Relaxed structures from a DFT study of W at the Σ3 (112)[1-10] symmetric tilt grain boundary (coherent twin) in bcc Mo

They can include metastable forms and reference structures, such as a clean host or a free molecule. Learned potentials proposed many of the starting structures, and made any amorphous part.

A bicrystal and its third vector (Mo119W), relaxed in r2SCAN:
120
Lattice="8.9117 0 0 4.4559 8.186 -0.0006 0 -0.0017 25.8756" pbc="T T T"
Mo 2.224 0.47 0.001
Mo 6.68 0.471 0.001
Mo 2.224 3.199 0.001
Mo 6.68 3.199 0.001
Mo 6.68 5.927 0.001
Mo 11.136 5.928 0.001
Mo 4.452 2.271 1.364
Mo 8.908 2.271 1.364
Mo 4.452 5 1.364
Mo 8.908 5 1.364
Mo 4.452 7.728 1.364
Mo 8.908 7.728 1.364
Mo 2.224 1.374 2.613
Mo 6.68 1.374 2.614
Mo 6.68 4.103 2.613
Mo 11.136 4.103 2.613
Mo 6.68 6.831 2.613
Mo 11.136 6.831 2.613
Mo 4.452 0.448 3.898
Mo 8.908 0.448 3.898
Mo 4.452 3.176 3.898
Mo 8.908 3.176 3.898
Mo 4.452 5.905 3.898
Mo 8.908 5.905 3.898
Mo 2.224 2.269 5.177
Mo 6.68 2.269 5.177
Mo 6.68 4.998 5.177
Mo 11.136 4.997 5.177
Mo 6.68 7.726 5.177
Mo 11.136 7.726 5.178
Mo 4.452 1.362 6.469
Mo 8.908 1.362 6.469
Mo 4.452 4.091 6.47
Mo 8.908 4.091 6.47
Mo 4.452 6.82 6.47
Mo 8.908 6.82 6.47
Mo 2.224 0.457 7.761
Mo 6.68 0.457 7.762
Mo 2.224 3.185 7.761
Mo 6.68 3.186 7.761
Mo 6.68 5.914 7.762
Mo 11.136 5.913 7.763
Mo 4.453 2.278 9.04
Mo 8.907 2.278 9.04
Mo 4.452 5.007 9.041
Mo 8.908 5.007 9.041
Mo 4.452 7.735 9.042
Mo 8.908 7.735 9.042
Mo 2.224 1.351 10.325
Mo 6.68 1.352 10.326
Mo 2.224 4.079 10.327
Mo 6.68 4.081 10.325
Mo 6.68 6.808 10.325
Mo 11.136 6.81 10.326
Mo 4.45 0.456 11.576
Mo 8.909 0.456 11.576
Mo 4.452 3.184 11.574
Mo 8.908 3.184 11.574
Mo 4.452 5.913 11.576
Mo 8.908 5.913 11.576
W 2.224 2.252 12.939
Mo 6.679 2.254 12.939
Mo 6.679 4.979 12.939
Mo 11.135 4.983 12.939
Mo 6.679 7.708 12.939
Mo 11.135 7.715 12.939
Mo 4.45 0.452 14.301
Mo 8.909 0.452 14.301
Mo 4.452 3.18 14.303
Mo 8.907 3.18 14.303
Mo 4.451 5.909 14.302
Mo 8.908 5.909 14.301
Mo 2.224 1.348 15.553
Mo 6.68 1.349 15.552
Mo 2.224 4.076 15.551
Mo 6.68 4.078 15.553
Mo 6.68 6.805 15.553
Mo 11.135 6.807 15.552
Mo 4.453 2.275 16.838
Mo 8.907 2.275 16.838
Mo 4.452 5.004 16.837
Mo 8.908 5.004 16.837
Mo 4.452 7.732 16.836
Mo 8.908 7.732 16.836
Mo 2.224 0.454 18.116
Mo 6.68 0.454 18.116
Mo 2.224 3.182 18.116
Mo 6.68 3.182 18.116
Mo 6.68 5.911 18.116
Mo 11.136 5.91 18.115
Mo 4.452 1.359 19.408
Mo 8.908 1.359 19.408
Mo 4.452 4.088 19.408
Mo 8.908 4.088 19.408
Mo 4.452 6.817 19.408
Mo 8.908 6.817 19.408
Mo 2.224 2.266 20.7
Mo 6.68 2.265 20.7
Mo 6.68 4.994 20.7
Mo 11.136 4.994 20.7
Mo 6.68 7.723 20.701
Mo 11.136 7.722 20.7
Mo 4.452 0.444 21.979
Mo 8.908 0.444 21.979
Mo 4.452 3.173 21.979
Mo 8.908 3.173 21.979
Mo 4.452 5.901 21.979
Mo 8.908 5.901 21.979
Mo 2.224 1.371 23.264
Mo 6.68 1.371 23.264
Mo 6.68 4.099 23.264
Mo 11.136 4.099 23.264
Mo 6.68 6.828 23.264
Mo 11.136 6.828 23.264
Mo 4.452 2.268 24.513
Mo 8.908 2.268 24.513
Mo 4.452 4.996 24.513
Mo 8.908 4.996 24.513
Mo 4.452 7.725 24.513
Mo 8.908 7.725 24.513

A bicrystal and its third vector (Mo59W), relaxed in r2SCAN:
60
Lattice="4.4559 2.7287 -0.0001 -4.4559 5.4573 -0.0001 0.0001 -0.0006 25.87" pbc="T T T"
Mo -2.223 3.206 0.001
Mo 2.233 3.207 0.001
Mo -2.223 5.935 0.001
Mo 0.004 2.282 1.363
Mo 0.004 5.011 1.363
Mo 0.004 7.74 1.363
Mo 2.232 1.384 2.613
Mo -2.224 4.112 2.613
Mo 2.232 4.112 2.613
Mo 0.002 0.456 3.896
Mo 0.002 3.184 3.896
Mo 0.002 5.913 3.896
Mo 2.228 2.274 5.175
Mo -2.227 5.003 5.175
Mo 2.228 5.003 5.175
Mo -0.001 1.365 6.467
Mo -0.001 4.094 6.467
Mo -0.001 6.822 6.467
Mo -2.23 3.185 7.761
Mo 2.225 3.185 7.76
Mo -2.23 5.913 7.759
Mo -0.005 2.276 9.037
Mo -0.005 5.004 9.039
Mo -0.003 7.733 9.037
Mo -2.234 4.075 10.322
Mo 2.222 4.074 10.323
Mo -2.233 6.805 10.322
Mo -0.005 0.45 11.573
Mo -0.006 3.178 11.572
Mo -0.008 5.908 11.573
W 2.221 2.25 12.936
Mo -2.232 4.978 12.936
Mo 2.217 4.977 12.936
Mo -0.005 0.447 14.298
Mo -0.006 3.175 14.3
Mo -0.008 5.905 14.298
Mo 2.222 4.072 15.548
Mo -2.233 6.802 15.55
Mo -2.234 4.073 15.55
Mo -0.005 2.273 16.834
Mo -0.005 5.001 16.832
Mo -0.003 7.731 16.835
Mo -2.23 3.182 18.111
Mo 2.225 3.182 18.111
Mo -2.23 5.911 18.112
Mo -0.001 1.363 19.404
Mo -0.001 4.091 19.404
Mo -0.001 6.82 19.404
Mo 2.228 2.272 20.696
Mo -2.228 5 20.697
Mo 2.228 5.001 20.696
Mo 0.002 0.453 21.975
Mo 0.002 3.182 21.975
Mo 0.002 5.91 21.975
Mo 2.232 1.382 23.259
Mo -2.224 4.11 23.259
Mo 2.232 4.11 23.258
Mo 0.004 2.28 24.508
Mo 0.004 5.008 24.508
Mo 0.004 7.737 24.508

A bicrystal and its third vector (Mo19W), relaxed in r2SCAN:
20
Lattice="4.4559 0 0 0 2.7287 0.0002 -0.0002 0.0019 25.8856" pbc="T T T"
Mo 2.222 0.473 0.001
Mo 4.45 2.273 1.361
Mo 2.222 1.374 2.612
Mo 4.45 0.448 3.897
Mo 2.222 2.272 5.177
Mo 4.45 1.366 6.469
Mo 2.223 0.461 7.761
Mo 4.451 2.285 9.04
Mo 2.223 1.358 10.327
Mo 4.451 0.464 11.579
W 2.223 2.255 12.943
Mo 4.451 0.462 14.307
Mo 2.222 1.356 15.56
Mo 4.45 2.283 16.847
Mo 2.222 0.458 18.126
Mo 4.45 1.363 19.417
Mo 2.222 2.269 20.71
Mo 4.45 0.446 21.99
Mo 2.222 1.372 23.275
Mo 4.45 2.27 24.525
